Relaxed structures from a DFT study of one Cu atom on free-standing graphene with a six-atom hole (one ring)

They can include metastable forms and reference structures, such as a clean host or a free molecule. Learned potentials proposed many of the starting structures, and made any amorphous part.

A slab (C66Cu, net moment 1 μB), relaxed in r2SCAN+rVV10:
67
Lattice="14.7285 0 0 -7.3642 12.7552 0 0 0 14" pbc="T T F"
C 3.708 0.718 6.974
C 6.163 0.706 6.984
C 8.608 0.697 6.996
C 11.072 0.686 7.004
C 12.326 1.31 7.003
C 4.941 1.427 6.981
C 7.388 1.412 6.993
C 9.844 1.403 7.002
C 2.558 1.465 6.974
C 12.316 2.731 6.999
C 2.486 2.834 6.982
C 4.939 2.84 6.992
C 7.391 2.836 7.002
C 9.847 2.815 7.004
C 0.036 2.91 6.984
C -1.2 3.501 6.991
C 1.251 3.542 6.984
C 3.717 3.548 6.992
C 6.169 3.55 7.003
C 8.615 3.54 7.008
C 11.083 3.493 7.003
C -1.215 4.936 6.992
C 11.066 4.934 7.004
C 1.241 4.962 6.991
C 3.704 4.967 7.003
C 6.162 4.965 7.015
C 8.608 4.957 7.014
C -2.446 5.652 6.997
C 0.007 5.652 6.992
C 2.472 5.668 7
C 4.927 5.675 7.015
C 7.384 5.673 7.02
C 9.837 5.667 7.011
C -2.456 7.073 6.996
C 0 7.075 6.994
C 2.461 7.078 7.007
C 4.918 7.089 7.022
C 7.372 7.102 7.024
C 9.817 7.097 7.01
C -3.682 7.792 7
C -1.225 7.784 6.992
C 1.223 7.782 7
C 3.685 7.784 7.017
C 6.148 7.806 7.026
C 8.578 7.833 7.017
C -3.685 9.217 6.993
C -1.227 9.199 6.988
C 1.217 9.194 6.999
C 3.667 9.201 7.017
C 6.141 9.229 7.024
C 8.535 9.281 7.011
C -4.921 9.947 6.996
C -2.456 9.917 6.985
C -0.003 9.906 6.99
C 2.445 9.903 7.007
C 4.892 9.91 7.021
C 7.31 9.999 7.017
C -4.816 11.313 6.984
C -2.436 11.331 6.979
C 0.006 11.33 6.988
C 2.447 11.312 7.004
C 4.853 11.295 7.016
C -3.662 12.05 6.976
C -1.21 12.044 6.981
C 1.228 12.037 6.995
C 3.672 12.019 7.008
Cu 6.451 12.243 7.009

A slab (C66Cu, net moment 1 μB), relaxed in r2SCAN+rVV10:
67
Lattice="14.7285 0 0 -7.3642 12.7552 0 0 0 14" pbc="T T F"
Cu 13.836 0.534 0.019
C 3.703 0.693 0.011
C 6.154 0.698 0.018
C 8.593 0.706 0.026
C 11.039 0.724 0.027
C 2.548 1.43 0.008
C 4.928 1.412 0.013
C 7.37 1.413 0.022
C 9.812 1.43 0.027
C 12.219 1.449 0.023
C -0.056 2.741 0.013
C 2.442 2.796 0.008
C 4.908 2.825 0.012
C 7.361 2.837 0.021
C 9.809 2.839 0.026
C 12.255 2.834 0.022
C -1.223 3.515 0.017
C 1.169 3.46 0.01
C 3.678 3.526 0.009
C 6.137 3.543 0.016
C 8.58 3.549 0.024
C 11.03 3.543 0.024
C -1.217 4.936 0.016
C 1.213 4.909 0.012
C 3.682 4.95 0.012
C 6.138 4.958 0.017
C 8.587 4.961 0.022
C 11.048 4.96 0.022
C 0.007 5.641 0.015
C 2.452 5.645 0.013
C -2.446 5.654 0.019
C 4.907 5.669 0.016
C 7.363 5.668 0.021
C 9.825 5.665 0.022
C -2.437 7.068 0.019
C 0.02 7.069 0.017
C 2.472 7.075 0.018
C 4.918 7.091 0.019
C 7.37 7.091 0.022
C 9.835 7.076 0.022
C -3.661 7.776 0.02
C -1.203 7.778 0.018
C 1.243 7.785 0.019
C 3.701 7.808 0.02
C 6.149 7.805 0.021
C 8.605 7.781 0.022
C -3.648 9.195 0.019
C -1.195 9.193 0.019
C 1.251 9.203 0.022
C 3.719 9.249 0.024
C 6.164 9.241 0.023
C 8.615 9.201 0.022
C 7.399 9.833 0.023
C -4.879 9.909 0.019
C -2.426 9.903 0.018
C 0.027 9.907 0.022
C 2.482 9.927 0.025
C 4.951 10.011 0.024
C -4.807 11.278 0.015
C -2.423 11.316 0.017
C 0.024 11.331 0.023
C 2.481 11.34 0.027
C 4.962 11.43 0.024
C -3.657 12.025 0.014
C -1.201 12.037 0.019
C 1.244 12.046 0.026
C 3.709 12.056 0.027

A slab (C66Cu), relaxed in r2SCAN+rVV10:
67
Lattice="14.7285 0 0 -7.3642 12.7552 0 0 0 14" pbc="T T F"
C 3.63 0.699 6.989
C 6.117 0.7 6.992
C 8.585 0.704 6.999
C 11.057 0.71 7.005
C 2.405 1.378 6.993
C 4.878 1.405 6.992
C 7.35 1.408 6.997
C 9.813 1.418 7.005
C 12.203 1.471 7.013
C 2.435 2.782 7
C 4.892 2.819 6.995
C 7.352 2.828 6.999
C 9.811 2.832 7.008
C 12.266 2.839 7.017
C -0.011 2.927 7.016
C 1.219 3.539 7.008
C 3.665 3.521 6.998
C 6.124 3.534 6.997
C 8.579 3.539 7.003
C -1.228 3.555 7.018
C 11.031 3.55 7.012
C -1.227 4.977 7.013
C 1.228 4.965 7.007
C 3.677 4.951 6.998
C 6.131 4.95 6.995
C 8.584 4.953 7
C 11.041 4.964 7.008
C -2.457 5.676 7.008
C 0.003 5.676 7.009
C 2.46 5.674 7.001
C 4.906 5.668 6.994
C 7.357 5.659 6.994
C 9.815 5.666 7.001
C -2.452 7.087 7
C 0.008 7.095 7.002
C 2.468 7.092 6.997
C 4.92 7.092 6.99
C 7.365 7.079 6.989
C 9.82 7.078 6.993
C -3.68 7.79 6.993
C -1.22 7.799 6.998
C 1.237 7.803 6.997
C 3.697 7.807 6.992
C 6.155 7.808 6.987
C 8.591 7.781 6.987
C -3.674 9.206 6.987
C -1.219 9.213 6.992
C 1.24 9.217 6.993
C 3.707 9.231 6.989
C 6.18 9.239 6.984
C 8.59 9.196 6.984
C -4.901 9.915 6.983
C -2.453 9.917 6.987
C 0.008 9.922 6.992
C 2.474 9.929 6.991
C 7.405 9.937 6.982
C 4.942 9.96 6.986
C -4.954 11.312 6.982
C -2.479 11.328 6.986
C 0.001 11.339 6.991
C 2.482 11.34 6.993
C 4.975 11.36 6.99
Cu 7.878 11.842 6.984
C -3.735 12.024 6.984
C -1.241 12.041 6.989
C 1.237 12.045 6.995
C 3.738 12.036 6.996
